Relaxed structures from a DFT study of Ti at the coincidence interface of Mo(110) with Si-terminated 3C-SiC(111)

They can include metastable forms and reference structures, such as a clean host or a free molecule. Learned potentials proposed many of the starting structures, and made any amorphous part.

A slab (C40Mo70Si40Ti, net moment 5.9 μB), relaxed in r2SCAN with the first 32 atoms held:
151
Lattice="-2.7286 7.7175 0 -10.9142 0 0 0 0 34.14" pbc="T T F"
Si -5.492 0.038 13.994
Si -0.035 0.038 13.994
Si -10.912 3.148 14.042
Si -5.455 3.148 14.042
Si -8.202 4.701 14.045
Si -2.745 4.701 14.045
Si -10.917 6.227 13.978
Si -5.46 6.227 13.978
Si -8.182 1.572 14.055
Si -2.725 1.572 14.055
C -7.278 0.025 14.513
C -1.821 0.025 14.513
C -10.006 4.699 14.537
C -4.549 4.699 14.537
C -12.711 6.24 14.628
C -7.254 6.24 14.628
C -7.26 3.145 14.731
C -1.803 3.145 14.731
C -10.028 1.592 14.758
C -4.571 1.592 14.758
Mo -12.339 5.031 16.548
Mo -6.882 5.031 16.548
Mo -11.343 2.441 16.65
Mo -8.581 2.448 16.601
Mo -5.886 2.441 16.65
Mo -3.124 2.448 16.601
Mo -13.046 7.61 16.584
Mo -10.358 7.602 16.65
Mo -7.589 7.61 16.584
Mo -4.901 7.602 16.65
Mo -9.587 5.02 16.657
Mo -4.13 5.02 16.657
Ti -7.282 6.222 4.772
Si -0.055 0.05 6.51
Si -5.521 0.06 6.469
Si -8.242 1.59 6.51
Si -2.795 1.57 6.502
Si -10.975 3.134 6.506
Si -5.519 3.157 6.505
Si -8.248 4.669 6.469
Si -2.785 4.673 6.509
Si -10.957 6.22 6.505
Si -5.495 6.222 6.454
C -1.857 0.044 7.107
C -7.327 0.051 7.101
C -10.053 1.594 7.101
C -4.605 1.606 7.094
C -7.327 3.131 7.104
C -1.874 3.122 7.089
C -10.056 4.671 7.101
C -4.585 4.684 7.109
C -12.773 6.219 7.09
C -7.328 6.224 7.128
Si -7.311 0.047 8.999
Si -1.854 0.046 9.001
Si -10.045 1.594 9.006
Si -4.59 1.595 8.998
Si -7.317 3.135 9.001
Si -1.863 3.13 9
Si -10.041 4.678 8.998
Si -4.583 4.68 9.003
Si -12.766 6.221 8.999
Si -7.307 6.222 8.982
C -9.122 0.053 9.607
C -3.665 0.055 9.605
C -6.402 1.591 9.62
C -0.944 1.591 9.621
C -9.128 3.137 9.623
C -3.672 3.136 9.622
C -11.854 4.67 9.605
C -6.394 4.673 9.61
C -9.117 6.22 9.611
C -3.659 6.221 9.615
Si -9.112 0.05 11.498
Si -3.655 0.051 11.495
Si -6.394 1.593 11.515
Si -0.938 1.594 11.517
Si -9.12 3.14 11.521
Si -3.664 3.139 11.52
Si -11.845 4.674 11.5
Si -6.386 4.675 11.5
Si -9.114 6.217 11.504
Si -3.658 6.217 11.508
C -10.913 0.053 12.113
C -5.456 0.052 12.112
C -8.213 1.604 12.144
C -2.756 1.604 12.146
C -10.937 3.124 12.14
C -5.48 3.123 12.141
C -8.185 4.675 12.133
C -2.728 4.674 12.133
C -10.934 6.219 12.082
C -5.477 6.22 12.083
Mo -9.496 1.16 18.833
Mo -6.761 1.178 18.796
Mo -4.041 1.159 18.834
Mo -1.302 1.177 18.792
Mo -10.441 3.725 18.786
Mo -7.706 3.746 18.821
Mo -4.986 3.726 18.783
Mo -2.249 3.745 18.822
Mo -11.346 6.299 18.824
Mo -8.592 6.312 18.837
Mo -5.893 6.299 18.827
Mo -3.131 6.312 18.839
Mo -8.604 2.45 21.036
Mo -11.334 2.451 21.038
Mo -5.872 2.45 21.038
Mo -3.147 2.45 21.014
Mo -12.229 5.015 21.046
Mo -6.782 5.022 21.03
Mo -13.149 7.593 21.026
Mo -7.702 7.6 21.042
Mo -9.512 5.035 21.053
Mo -4.053 5.028 21.052
Mo -10.423 7.584 21.06
Mo -4.968 7.592 21.059
Mo -6.786 1.148 23.275
Mo -9.514 1.165 23.275
Mo -4.065 1.155 23.276
Mo -1.327 1.166 23.25
Mo -7.693 3.735 23.274
Mo -4.963 3.732 23.255
Mo -2.228 3.745 23.274
Mo -10.419 3.751 23.279
Mo -11.331 6.318 23.285
Mo -8.604 6.298 23.287
Mo -5.882 6.312 23.254
Mo -3.139 6.305 23.256
Mo -8.602 2.449 25.471
Mo -5.891 2.444 25.495
Mo -3.145 2.449 25.511
Mo -11.316 2.457 25.495
Mo -12.245 5.034 25.541
Mo -9.523 5.027 25.523
Mo -6.797 5.028 25.505
Mo -4.064 5.026 25.479
Mo -13.139 7.589 25.504
Mo -10.412 7.59 25.524
Mo -7.691 7.583 25.541
Mo -4.957 7.59 25.48
Mo -1.293 1.12 27.631
Mo -9.6 1.226 27.611
Mo -4 1.184 27.569
Mo -6.817 1.296 27.571
Mo -10.392 3.603 27.568
Mo -7.603 3.671 27.613
Mo -2.292 3.716 27.569
Mo -5.001 3.778 27.63
Mo -5.764 6.287 27.634
Mo -3.257 6.33 27.634

A slab (C40Mo69Si40Ti, net moment 9.8 μB), relaxed in r2SCAN with the first 32 atoms held:
150
Lattice="-2.7286 7.7175 0 -10.9142 0 0 0 0 34.14" pbc="T T F"
Si -5.492 0.038 13.994
Si -0.035 0.038 13.994
Si -10.912 3.148 14.042
Si -5.455 3.148 14.042
Si -8.202 4.701 14.045
Si -2.745 4.701 14.045
Si -10.917 6.227 13.978
Si -5.46 6.227 13.978
Si -8.182 1.572 14.055
Si -2.725 1.572 14.055
C -7.278 0.025 14.513
C -1.821 0.025 14.513
C -10.006 4.699 14.537
C -4.549 4.699 14.537
C -12.711 6.24 14.628
C -7.254 6.24 14.628
C -7.26 3.145 14.731
C -1.803 3.145 14.731
C -10.028 1.592 14.758
C -4.571 1.592 14.758
Mo -12.339 5.031 16.548
Mo -6.882 5.031 16.548
Mo -11.343 2.441 16.65
Mo -8.581 2.448 16.601
Mo -5.886 2.441 16.65
Mo -3.124 2.448 16.601
Mo -13.046 7.61 16.584
Mo -10.358 7.602 16.65
Mo -7.589 7.61 16.584
Mo -4.901 7.602 16.65
Mo -9.587 5.02 16.657
Mo -4.13 5.02 16.657
Si -5.509 0.048 6.498
Si -0.052 0.048 6.498
Si -8.241 1.59 6.499
Si -2.784 1.59 6.499
Si -10.969 3.135 6.499
Si -5.512 3.135 6.498
Si -8.238 4.677 6.498
Si -2.781 4.677 6.498
Si -10.965 6.221 6.497
Si -5.508 6.221 6.497
C -7.32 0.047 7.096
C -1.862 0.047 7.096
C -10.052 1.593 7.099
C -4.595 1.593 7.099
C -7.323 3.133 7.098
C -1.866 3.133 7.098
C -10.049 4.678 7.096
C -4.592 4.678 7.096
C -12.776 6.222 7.095
C -7.319 6.222 7.095
Si -7.312 0.047 8.998
Si -1.855 0.047 8.998
Si -10.045 1.594 9.001
Si -4.588 1.594 9.001
Si -7.317 3.133 8.999
Si -1.86 3.133 8.999
Si -10.041 4.678 8.998
Si -4.584 4.678 8.998
Si -12.767 6.221 8.997
Si -7.309 6.221 8.997
C -9.122 0.053 9.605
C -3.665 0.053 9.605
C -6.401 1.59 9.618
C -0.944 1.59 9.618
C -9.128 3.137 9.62
C -3.671 3.137 9.62
C -11.852 4.672 9.606
C -6.395 4.672 9.606
C -9.118 6.221 9.61
C -3.661 6.221 9.61
Si -3.654 0.05 11.498
Si -9.111 0.05 11.498
Si -6.395 1.593 11.516
Si -0.937 1.593 11.516
Si -9.121 3.14 11.52
Si -3.664 3.14 11.52
Si -11.844 4.675 11.501
Si -6.387 4.675 11.501
Si -9.115 6.217 11.507
Si -3.658 6.217 11.507
C -10.913 0.052 12.11
C -5.456 0.052 12.11
C -8.213 1.604 12.143
C -2.756 1.604 12.143
C -10.937 3.124 12.138
C -5.48 3.124 12.138
C -8.185 4.675 12.131
C -2.728 4.674 12.131
C -10.933 6.219 12.081
C -5.477 6.219 12.081
Mo -9.496 1.16 18.831
Mo -6.761 1.177 18.796
Mo -4.042 1.159 18.833
Mo -1.303 1.174 18.79
Mo -10.443 3.722 18.786
Mo -7.707 3.745 18.821
Mo -4.987 3.727 18.782
Mo -2.25 3.744 18.821
Mo -11.346 6.297 18.821
Mo -8.593 6.312 18.838
Mo -5.893 6.298 18.825
Mo -3.131 6.313 18.837
Mo -8.604 2.449 21.036
Mo -5.872 2.448 21.037
Mo -3.146 2.448 21.012
Mo -11.331 2.452 21.038
Mo -12.231 5.016 21.043
Mo -6.783 5.02 21.033
Mo -13.152 7.59 21.022
Mo -7.701 7.598 21.046
Mo -9.512 5.036 21.052
Mo -4.058 5.024 21.052
Mo -10.426 7.587 21.063
Mo -4.967 7.593 21.056
Mo -6.786 1.146 23.276
Mo -9.511 1.17 23.283
Mo -4.068 1.151 23.279
Mo -1.33 1.16 23.25
Mo -7.693 3.735 23.268
Mo -4.959 3.729 23.251
Mo -2.232 3.744 23.269
Mo -10.424 3.751 23.271
Mo -11.334 6.319 23.284
Mo -8.608 6.299 23.282
Mo -5.882 6.303 23.258
Mo -3.139 6.31 23.256
Mo -3.151 2.44 25.504
Mo -11.325 2.463 25.493
Mo -8.603 2.457 25.473
Mo -5.916 2.451 25.52
Mo -12.252 5.038 25.521
Mo -9.516 5.019 25.526
Mo -6.788 5.041 25.481
Mo -4.062 5.022 25.479
Mo -13.136 7.587 25.504
Mo -10.408 7.588 25.527
Mo -7.689 7.577 25.54
Mo -4.95 7.596 25.479
Mo -6.779 1.244 27.548
Mo -1.31 1.118 27.624
Mo -3.996 1.168 27.576
Mo -9.544 1.259 27.576
Mo -10.466 3.637 27.551
Mo -2.297 3.709 27.558
Mo -4.994 3.776 27.62
Mo -5.74 6.265 27.643
Mo -3.239 6.344 27.63
Ti -7.663 3.757 27.669
